Relaxed structures from a DFT study of an O vacancy near the interface of amorphous HfO2 on amorphous Al2O3

They can include metastable forms and reference structures, such as a clean host or a free molecule. Learned potentials proposed many of the starting structures, and made any amorphous part.

A reaction's end (Al52H2Hf40O157), relaxed in r2SCAN:
251
Lattice="11 0 0 0 11 0 0 0 23.3476" pbc="T T T"
Al 3.319 7.159 0.015
O 0.772 4.516 0.162
Hf 0.067 6.552 0.242
Hf 4.719 2.314 0.447
Hf 1.206 9.488 0.355
O 9.69 3.082 0.526
O 3.767 5.456 0.541
O 2.437 0.159 0.561
O 7.131 7.271 0.64
Hf 8.19 1.841 0.817
Hf 4.535 9.992 0.968
Hf 8.096 8.947 1.114
O 1.767 7.588 1.17
O 10.086 8.234 1.175
O 4.437 7.832 1.325
O 8.612 10.981 1.501
O 7.5 4.991 1.584
O 1.001 1.929 1.695
Hf 5.373 5.833 1.845
O 6.33 9.829 1.817
O 4.421 1.183 2.028
O 5.092 3.776 1.958
O 10.216 5.66 2.04
Hf 0.089 3.767 2.152
O 0.941 9.8 2.393
O 7.081 1.772 2.632
O 3.493 9.947 2.673
Hf 2.361 0.715 2.772
O 1.669 4.392 3.04
Hf 2.916 8.011 3.058
Hf 10.702 8.261 3.174
O 8.452 9.018 3.194
Hf 8.443 5.259 3.322
O 3.935 6.301 3.341
Hf 7.385 10.895 3.379
O 9.553 3.481 3.54
O 6.617 6.465 3.509
Hf 5.27 2.64 3.658
O 1.234 7.111 3.698
O 3.453 1.847 4.141
O 9.428 6.939 4.224
O 7.089 3.979 4.346
O 1.239 0.845 4.447
O 8.964 0.554 4.501
O 4.483 4.239 4.593
Hf 2.562 5.202 4.598
Hf 7.464 7.933 4.752
O 6.388 9.756 4.775
Hf 8.384 2.508 5.047
O 3.184 8.516 4.965
O 10.783 9.123 4.991
O 6.439 1.562 5.136
Hf 10.756 0.082 5.49
O 1.862 3.546 5.577
Hf 5.689 5.565 5.599
O 7.724 6.053 5.797
O 5.73 7.585 5.849
O 4.135 0.243 6.04
Hf 4.604 9.275 6.032
Hf 2.602 1.648 6.097
O 1.281 6.075 6.072
O 10.27 2.087 6.2
O 10.005 5.095 6.182
Hf 10.448 7.177 6.166
O 8.594 8.56 6.274
O 3.784 5.839 6.484
O 1.396 0.024 6.844
O 4.282 2.785 6.914
O 8.08 3.174 6.911
Hf 0.603 4.144 7.03
Hf 5.621 1.22 7.136
O 0.837 8.194 7.388
O 9.884 10.62 7.422
O 7.712 0.818 7.47
O 6.228 5.005 7.494
Hf 8.34 5.093 7.511
Hf 7.896 9.835 7.586
Hf 2.53 6.955 7.672
O 5.849 10.125 7.681
O 1.561 2.455 7.85
O 3.649 8.718 7.846
O 9.506 6.85 7.972
Hf 9.389 1.795 8.087
O 1.45 5.354 8.431
Hf 0.651 9.964 8.382
O 10.006 3.845 8.47
Hf 4.782 4.033 8.515
O 3.789 0.797 8.611
O 5.913 2.329 8.834
O 4.055 5.937 9.25
O 10.97 0.826 9.38
O 8.371 9.277 9.381
Hf 4.255 9.98 9.423
Hf 2.187 1.673 9.621
O 3.168 3.538 9.701
O 8.125 5.434 9.674
O 2.108 10.364 9.776
Hf 9.478 7.421 9.914
O 8.808 2.172 9.994
O 2.208 7.338 9.966
O 5.752 8.491 9.98
O 10.978 8.726 9.976
Hf 2.158 5.25 10.312
O 5.841 0.017 10.405
O 5.713 4.078 10.486
O 0.788 3.769 10.575
Hf 9.63 3.987 10.561
Hf 5.6 1.992 10.849
Hf 4.482 7.171 10.836
Al 6.961 5.13 11.039
O 10.472 6.022 11.012
Hf 7.191 9.626 11.072
O 3.722 1.524 11.225
Hf 10.185 0.798 11.314
O 3.637 8.992 11.252
Hf 1.53 8.9 11.43
O 8.352 7.884 11.488
O 1.282 1.431 11.6
O 8.26 0.231 11.773
O 6.19 6.491 11.874
O 8.187 4.401 12.036
O 3.215 5.961 11.994
O 10.157 2.681 12.092
O 10.976 10.107 12.145
Al 0.871 3.153 12.254
Al 2.757 1.19 12.719
O 6.495 2.04 12.655
H 4.833 3.889 12.741
Al 10.704 6.243 12.801
O 1.088 7.424 12.82
H 4.147 3.633 12.888
Al 7.462 7.306 12.982
O 6.78 9.075 12.985
O 0.639 4.755 13.107
O 2.129 10.438 13.215
Al 8.116 1.323 13.326
O 2.232 2.88 13.377
O 9.012 6.346 13.548
O 4.255 0.623 13.627
Al 2.819 6.565 13.642
O 9.831 0.753 13.672
Al 0.339 10.687 13.905
Al 8.05 4.51 13.96
O 3.541 8.185 14.002
Al 5.634 1.541 14.163
O 8.607 2.821 14.272
Al 3.588 10.009 14.271
O 4.485 5.872 14.422
O 7.02 0.45 14.509
Al 1.535 4.07 14.707
O 6.757 7.326 14.743
Al 6.833 9.685 14.668
O 0.858 1.201 14.906
Al 10.198 2.139 14.924
Al 5.644 4.63 14.958
Al 4.909 7.525 15.03
O 2.024 5.807 15.071
O 10.832 9.641 15.224
O 5.27 2.809 15.339
O 5.173 9.493 15.306
O 10.858 3.79 15.377
O 8.239 9.168 15.612
O 3.069 10.813 15.776
O 8.464 5.244 15.87
Al 8.239 7.265 15.886
O 2.429 3.181 16.001
Al 2.19 1.343 16.055
O 10.024 7.085 16.2
O 9.627 1.202 16.314
Al 10.263 5.178 16.447
Al 9.323 10.4 16.362
Al 0.083 8.457 16.509
O 4.305 7.32 16.689
Al 2.33 6.262 16.814
O 5.856 4.861 16.885
Al 4.357 10.341 16.999
Al 5.526 2.453 17.111
O 1.653 7.925 17.15
O 5.31 0.769 17.307
Al 7.618 4.67 17.338
O 0.772 5.498 17.337
O 7.279 2.856 17.375
O 7.364 7.198 17.487
Al 8.517 1.641 17.578
O 10.367 9.697 17.643
O 8.024 10.961 17.63
O 2.49 1.543 17.765
Al 2.571 3.386 17.787
Al 5.621 7.636 17.813
O 3.205 5.186 17.941
O 9.672 4.378 17.989
O 5.524 9.357 18.024
O 2.979 10.079 18.208
O 4.418 3.165 18.422
Al 4.923 4.988 18.442
Al 2.142 8.661 18.685
Al 6.871 10.257 18.715
O 1.218 3.535 18.972
Al 0.205 5.019 19.01
O 9.152 2.044 19.146
O 7.658 5.139 19.074
O 5.352 6.593 19.183
Al 10.714 10.377 19.245
Al 2.704 0.509 19.262
Al 8.006 6.99 19.277
O 9.716 6.949 19.536
O 7.62 8.866 19.538
O 0.874 0.633 19.58
Al 8.86 3.847 19.589
O 0.714 8.996 19.687
O 3.084 7.917 19.943
O 1.122 6.257 19.958
O 6.72 0.437 20.113
Al 1.03 2.304 20.222
O 2.781 1.983 20.316
O 5.389 4.442 20.27
Al 4.008 3.212 20.375
O 9.468 10.772 20.406
Al 8.287 1.284 20.544
Al 0.022 7.569 20.461
O 3.81 10.642 20.548
O 10.305 4.226 20.566
Al 2.701 6.305 20.766
O 7.875 3.057 20.88
Al 5.735 6.097 20.988
O 7.282 6.978 21.041
O 3.013 4.533 21.127
Al 3.999 8.89 21.15
Al 5.301 0.325 21.273
Al 7.257 8.719 21.251
O 5.095 2.257 21.43
Al 6.41 3.503 21.646
O 5.675 9.382 21.602
O 4.338 6.975 21.726
O 0.504 2.41 21.934
Al 9.565 10.626 22.149
O 0.093 8.1 22.182
O 8.5 1.012 22.325
Al 10.395 3.869 22.359
O 6.385 5.106 22.435
O 1.953 6.346 22.42
O 8.412 9.31 22.464
O 9.457 5.548 22.737
O 3.12 8.971 22.784
Al 2.525 4.567 22.899
O 0.093 10.954 22.922
O 5.187 0.419 23.055
Al 1.371 1.551 23.302
O 6.652 2.737 23.309
O 2.844 2.807 23.25
Al 7.783 5.754 23.317

A reaction's end (Al52H2Hf40O157), relaxed in r2SCAN:
251
Lattice="11 0 0 0 11 0 0 0 23.3476" pbc="T T T"
Al 3.315 7.162 0.005
O 0.765 4.52 0.156
Hf 0.061 6.557 0.238
Hf 1.202 9.492 0.347
Hf 4.715 2.326 0.442
O 9.685 3.093 0.522
O 3.768 5.459 0.528
O 2.433 0.164 0.551
O 7.122 7.255 0.662
Hf 8.186 1.85 0.812
Hf 4.529 9.993 0.955
Hf 8.082 8.944 1.092
O 1.762 7.592 1.164
O 10.075 8.237 1.166
O 4.431 7.835 1.314
O 8.603 10.982 1.488
O 7.5 4.976 1.594
O 0.995 1.934 1.686
Hf 5.373 5.842 1.839
O 6.323 9.827 1.806
O 4.413 1.194 2.024
O 5.09 3.783 1.953
O 10.21 5.662 2.037
Hf 0.083 3.771 2.146
O 0.934 9.807 2.383
O 7.077 1.773 2.628
O 3.488 9.95 2.663
Hf 2.358 0.721 2.761
O 1.665 4.398 3.032
Hf 2.91 8.016 3.05
Hf 10.693 8.271 3.165
O 8.447 9.017 3.18
Hf 8.442 5.259 3.331
O 3.931 6.306 3.329
Hf 7.385 10.892 3.363
O 9.551 3.482 3.541
O 6.612 6.463 3.51
Hf 5.268 2.642 3.651
O 1.226 7.122 3.69
O 3.45 1.852 4.135
O 9.429 6.945 4.221
O 7.084 3.977 4.346
O 1.236 0.85 4.438
O 8.96 0.551 4.493
O 4.481 4.244 4.585
Hf 2.563 5.203 4.588
Hf 7.466 7.935 4.744
O 6.386 9.755 4.762
Hf 8.379 2.504 5.044
O 3.187 8.513 4.959
O 10.78 9.127 4.986
O 6.434 1.565 5.135
Hf 10.754 0.087 5.482
O 1.861 3.55 5.568
Hf 5.695 5.566 5.59
O 7.734 6.047 5.782
O 5.734 7.584 5.846
O 4.135 0.246 6.036
Hf 4.609 9.279 6.019
Hf 2.602 1.653 6.085
O 1.29 6.082 6.064
O 10.266 2.084 6.194
O 10.014 5.102 6.182
Hf 10.454 7.182 6.16
O 8.592 8.561 6.27
O 3.791 5.828 6.489
O 1.4 0.027 6.833
O 4.282 2.791 6.906
O 8.086 3.179 6.907
Hf 0.612 4.15 7.028
Hf 5.622 1.226 7.131
O 0.839 8.197 7.385
O 9.887 10.619 7.418
O 7.714 0.82 7.467
O 6.239 5.02 7.49
Hf 8.346 5.096 7.508
Hf 7.901 9.836 7.584
Hf 2.539 6.959 7.664
O 5.854 10.124 7.673
O 1.564 2.455 7.84
O 3.656 8.721 7.836
O 9.505 6.854 7.972
Hf 9.392 1.796 8.083
O 1.448 5.368 8.426
Hf 0.661 9.97 8.371
O 10.015 3.847 8.465
Hf 4.785 4.05 8.498
O 3.809 0.8 8.608
O 5.927 2.356 8.815
O 4.058 5.952 9.243
O 10.972 0.825 9.374
O 8.371 9.268 9.378
Hf 4.276 9.977 9.411
Hf 2.206 1.68 9.613
O 3.167 3.551 9.669
O 8.133 5.417 9.688
O 2.123 10.365 9.766
Hf 9.49 7.433 9.909
O 8.804 2.184 9.987
O 2.214 7.346 9.97
O 5.767 8.48 9.979
O 10.984 8.741 9.975
Hf 2.164 5.253 10.304
O 5.86 0.02 10.389
Hf 9.638 3.984 10.55
O 5.701 4.094 10.497
O 0.792 3.766 10.565
Hf 5.617 2.012 10.824
Hf 4.495 7.166 10.839
O 10.498 6.032 10.993
Al 6.968 5.118 11.059
Hf 7.201 9.634 11.071
O 3.732 1.563 11.209
O 3.657 8.997 11.24
Hf 10.212 0.78 11.309
Hf 1.558 8.912 11.415
O 8.382 7.892 11.506
O 1.3 1.426 11.584
O 8.31 0.193 11.77
O 6.21 6.486 11.893
O 3.225 5.945 11.981
O 10.159 2.67 12.081
O 8.214 4.429 12.072
Al 0.873 3.144 12.24
O 0.008 10.105 12.157
O 6.605 2.049 12.553
Al 2.788 1.212 12.71
Al 10.749 6.257 12.77
O 1.123 7.428 12.813
Al 7.47 7.329 12.972
O 6.785 9.086 12.992
O 0.63 4.752 13.09
O 2.158 10.446 13.238
Al 8.133 1.334 13.314
O 2.197 2.866 13.386
O 9.065 6.317 13.548
O 4.296 0.635 13.579
H 4.819 3.359 13.571
Al 2.819 6.567 13.623
O 9.852 0.755 13.684
Al 0.363 10.676 13.921
Al 8.331 4.553 13.966
O 3.599 8.174 13.96
Al 5.574 1.753 14.057
H 6.687 4.611 14.167
O 8.639 2.83 14.28
Al 3.654 10.024 14.252
O 4.446 5.819 14.414
O 6.977 0.544 14.473
Al 6.816 9.8 14.636
Al 1.535 4.079 14.686
O 6.779 7.224 14.695
O 0.877 1.176 14.949
Al 10.226 2.118 14.937
Al 5.238 4.345 14.992
Al 4.94 7.465 14.992
O 2.004 5.819 15.051
O 10.818 9.617 15.22
O 5.202 9.472 15.305
O 10.863 3.791 15.366
O 5.316 2.594 15.625
O 8.195 9.191 15.583
O 8.457 5.168 15.817
O 3.175 10.863 15.771
Al 8.204 7.301 15.867
Al 2.245 1.361 16.036
O 2.468 3.208 15.979
O 9.974 7.073 16.21
O 9.643 1.201 16.328
Al 9.295 10.4 16.371
Al 10.263 5.174 16.457
Al 0.056 8.44 16.514
O 4.251 7.27 16.634
O 5.797 4.851 16.836
Al 2.357 6.271 16.794
Al 4.339 10.287 17.042
O 1.632 7.919 17.147
Al 5.582 2.28 17.333
Al 7.544 4.681 17.29
O 0.786 5.501 17.32
O 7.324 7.159 17.438
O 7.292 2.85 17.493
Al 8.566 1.65 17.61
O 10.337 9.681 17.64
O 8.008 10.986 17.62
O 5.39 0.6 17.679
O 2.554 1.552 17.745
Al 2.583 3.387 17.779
Al 5.572 7.559 17.77
O 3.21 5.154 17.926
O 9.696 4.386 17.991
O 5.456 9.249 18.007
O 2.926 10.075 18.194
Al 4.923 4.945 18.444
O 4.433 3.133 18.476
Al 6.716 10.351 18.633
Al 2.107 8.653 18.687
O 1.222 3.518 18.953
Al 0.22 5.001 18.994
O 7.642 5.157 19.025
O 9.212 2.042 19.172
O 5.316 6.556 19.16
Al 7.97 7.037 19.241
Al 10.694 10.372 19.238
Al 2.701 0.509 19.256
O 0.866 0.634 19.534
O 9.672 7.013 19.526
O 7.541 8.925 19.461
Al 8.846 3.865 19.564
O 0.696 9.001 19.694
O 1.097 6.264 19.948
O 3.069 7.917 19.934
O 6.72 0.447 20.144
Al 1.004 2.292 20.207
O 2.757 1.974 20.326
O 5.376 4.441 20.29
Al 3.982 3.209 20.402
O 9.464 10.765 20.411
Al 8.292 1.285 20.543
Al 10.99 7.574 20.458
O 3.812 10.642 20.528
O 10.296 4.242 20.554
O 7.855 3.061 20.843
Al 2.683 6.31 20.759
Al 5.731 6.108 20.977
O 7.249 7.027 20.989
O 2.986 4.537 21.119
Al 3.992 8.891 21.139
Al 7.239 8.776 21.18
Al 5.296 0.328 21.28
O 5.076 2.264 21.45
Al 6.405 3.513 21.638
O 5.655 9.394 21.616
O 4.328 6.978 21.714
O 0.489 2.411 21.922
O 0.083 8.102 22.18
Al 9.557 10.627 22.151
O 8.513 1.031 22.323
Al 10.389 3.876 22.347
O 6.409 5.123 22.419
O 1.944 6.352 22.415
O 8.385 9.318 22.444
O 9.453 5.554 22.733
O 3.11 8.975 22.773
Al 2.516 4.573 22.896
O 0.089 10.957 22.916
O 5.187 0.43 23.061
O 2.836 2.813 23.244
Al 1.365 1.556 23.291
O 6.653 2.751 23.302
Al 7.789 5.743 23.338

A reaction's end (Al52Hf40O157), relaxed in r2SCAN:
249
Lattice="11 0 0 0 11 0 0 0 23.3476" pbc="T T T"
Al 3.322 7.162 0.014
O 0.771 4.519 0.148
Hf 0.063 6.557 0.24
Hf 1.208 9.504 0.343
Hf 4.71 2.301 0.444
O 2.432 0.17 0.534
O 9.687 3.078 0.508
O 3.767 5.455 0.528
O 7.138 7.272 0.605
Hf 8.184 1.844 0.811
Hf 4.53 9.993 0.968
Hf 8.085 8.947 1.098
O 1.761 7.606 1.16
O 10.074 8.234 1.154
O 4.438 7.827 1.324
O 8.611 10.986 1.478
O 7.488 4.983 1.574
O 1.004 1.94 1.68
O 6.328 9.83 1.8
Hf 5.365 5.82 1.851
O 4.414 1.158 2.012
O 5.075 3.762 1.961
O 10.202 5.648 2.013
Hf 0.084 3.773 2.15
O 0.898 9.853 2.357
O 7.067 1.766 2.621
O 3.452 9.937 2.647
Hf 2.353 0.721 2.761
O 1.653 4.406 3.051
Hf 2.907 7.998 3.062
Hf 10.677 8.321 3.155
O 8.451 9.032 3.175
Hf 8.437 5.263 3.318
O 3.916 6.281 3.327
Hf 7.39 10.894 3.375
O 9.549 3.479 3.526
O 6.61 6.466 3.483
Hf 5.285 2.632 3.668
O 1.196 7.166 3.693
O 3.475 1.827 4.141
O 9.42 6.953 4.188
O 7.092 3.975 4.337
O 1.252 0.856 4.447
O 8.961 0.562 4.497
O 4.502 4.225 4.618
Hf 2.592 5.171 4.612
Hf 7.454 7.931 4.737
O 6.353 9.753 4.728
O 3.201 8.541 4.948
O 10.773 9.152 4.978
Hf 8.385 2.516 5.055
O 6.443 1.567 5.16
Hf 10.761 0.102 5.49
O 1.893 3.521 5.577
Hf 5.699 5.554 5.646
O 7.728 6.059 5.775
O 5.739 7.586 5.853
O 1.298 6.056 6.048
Hf 4.623 9.282 6.024
O 4.165 0.264 6.082
Hf 2.615 1.631 6.104
O 10.027 5.08 6.137
Hf 10.495 7.178 6.101
O 10.276 2.089 6.193
O 8.574 8.607 6.225
O 3.79 5.877 6.458
O 1.404 0.017 6.838
O 8.081 3.173 6.915
O 4.319 2.812 7.008
Hf 0.611 4.123 7.016
Hf 5.636 1.239 7.19
O 0.888 8.207 7.326
O 9.888 10.623 7.412
O 7.713 0.821 7.519
O 6.247 5.002 7.526
Hf 8.395 5.107 7.499
Hf 7.909 9.833 7.589
Hf 2.527 6.953 7.66
O 5.867 10.113 7.688
O 1.577 2.424 7.838
O 3.68 8.694 7.839
O 9.564 6.92 7.872
Hf 9.408 1.8 8.093
O 10.041 3.811 8.438
O 1.478 5.327 8.4
Hf 0.626 9.935 8.372
Hf 4.85 4.03 8.633
O 3.847 0.781 8.664
O 5.982 2.359 8.933
O 4.095 5.903 9.29
O 10.967 0.818 9.377
O 8.375 9.25 9.382
Hf 4.263 9.921 9.423
Hf 2.192 1.651 9.613
O 8.34 5.479 9.554
O 3.148 3.513 9.687
O 2.104 10.339 9.754
O 2.189 7.306 9.926
Hf 9.407 7.331 9.876
O 10.966 8.682 9.929
O 8.827 2.186 10.003
O 5.784 8.445 10.02
Hf 2.151 5.233 10.294
O 5.83 10.94 10.429
Hf 9.53 4.058 10.537
O 0.738 3.805 10.565
O 5.573 3.988 10.805
Hf 5.583 1.895 10.879
Hf 4.533 7.119 10.864
O 10.483 6.045 11.03
Hf 7.228 9.606 11.077
O 3.698 1.492 11.242
O 3.623 8.937 11.229
Hf 10.166 0.85 11.3
Hf 1.503 8.885 11.358
O 8.341 7.86 11.494
O 1.256 1.457 11.588
O 8.215 0.285 11.776
O 3.199 5.937 11.998
O 10.128 2.712 12.127
O 8.155 4.418 12.098
O 6.109 6.468 12.061
O 10.953 10.119 12.105
Al 0.843 3.185 12.23
Al 6.418 4.705 12.151
Al 2.722 1.212 12.725
O 6.448 2.123 12.705
Al 10.734 6.269 12.785
O 1.108 7.444 12.83
Al 7.472 7.309 12.976
O 6.815 9.075 13.008
O 0.636 4.777 13.114
O 2.113 10.446 13.191
Al 8.106 1.354 13.327
O 2.23 2.909 13.348
O 9.055 6.336 13.568
Al 2.758 6.593 13.615
O 4.229 0.641 13.652
O 9.805 0.747 13.682
Al 0.322 10.672 13.866
Al 8.287 4.56 13.987
O 3.533 8.183 13.995
Al 5.607 1.543 14.194
Al 3.557 10.003 14.248
O 8.594 2.828 14.316
O 4.447 5.861 14.429
O 7.011 0.478 14.505
Al 1.542 4.073 14.677
O 6.76 7.259 14.746
Al 6.827 9.724 14.661
O 0.859 1.194 14.875
Al 10.209 2.124 14.914
Al 5.591 4.649 14.966
Al 4.902 7.525 15.011
O 2 5.817 15.067
O 10.813 9.631 15.205
O 5.288 2.867 15.314
O 5.173 9.488 15.283
O 10.847 3.796 15.35
O 8.218 9.174 15.607
O 8.426 5.202 15.8
O 3.026 10.766 15.766
Al 8.217 7.297 15.885
Al 2.184 1.322 16.037
O 2.417 3.17 15.98
O 9.992 7.071 16.197
O 9.645 1.203 16.318
Al 9.326 10.403 16.343
Al 10.261 5.173 16.427
Al 0.067 8.448 16.496
O 4.32 7.34 16.678
O 5.878 4.878 16.846
Al 2.301 6.255 16.803
Al 4.351 10.321 16.967
Al 5.517 2.46 17.088
O 1.64 7.922 17.138
O 5.268 0.784 17.158
Al 7.643 4.653 17.331
O 0.744 5.503 17.337
O 7.266 2.847 17.361
O 7.375 7.19 17.485
Al 8.515 1.642 17.565
O 10.354 9.689 17.629
O 8.018 10.964 17.608
O 2.478 1.535 17.746
Al 2.556 3.377 17.769
Al 5.629 7.648 17.805
O 9.608 4.377 17.933
O 3.202 5.179 17.902
O 5.551 9.376 18.012
O 2.99 10.072 18.199
O 4.42 3.168 18.388
Al 4.921 4.993 18.413
Al 2.14 8.659 18.672
Al 6.916 10.228 18.722
O 1.186 3.54 18.941
Al 0.179 5.043 19.016
O 9.148 2.048 19.132
O 7.639 5.129 19.067
Al 2.7 0.506 19.248
O 5.345 6.593 19.162
Al 10.709 10.374 19.233
Al 8.024 6.968 19.27
O 9.745 6.884 19.502
O 7.673 8.849 19.531
O 0.871 0.629 19.565
Al 8.841 3.84 19.582
O 0.702 8.987 19.666
O 3.083 7.922 19.934
O 1.138 6.255 19.95
O 6.72 0.435 20.083
Al 1.02 2.308 20.197
O 5.378 4.441 20.248
O 2.774 1.997 20.278
Al 4.003 3.219 20.365
O 9.463 10.779 20.39
Al 8.283 1.285 20.534
O 10.289 4.231 20.541
Al 0.026 7.557 20.45
O 3.8 10.65 20.538
Al 2.71 6.311 20.768
O 7.862 3.051 20.865
Al 5.736 6.091 20.971
O 7.286 6.968 21.012
O 3.009 4.535 21.116
Al 3.999 8.894 21.138
Al 7.266 8.705 21.241
Al 5.301 0.322 21.255
O 5.091 2.25 21.407
O 5.683 9.381 21.547
Al 6.401 3.496 21.639
O 4.343 6.973 21.712
O 0.502 2.42 21.91
Al 9.559 10.632 22.138
O 0.082 8.093 22.162
O 8.491 1.016 22.311
Al 10.393 3.876 22.349
O 6.391 5.101 22.411
O 1.956 6.354 22.416
O 8.41 9.313 22.447
O 9.456 5.545 22.718
O 3.133 8.973 22.775
Al 2.524 4.571 22.891
O 0.093 10.961 22.893
O 5.184 0.408 23.035
O 2.844 2.808 23.231
Al 1.367 1.561 23.286
O 6.639 2.732 23.299
Al 7.784 5.742 23.313
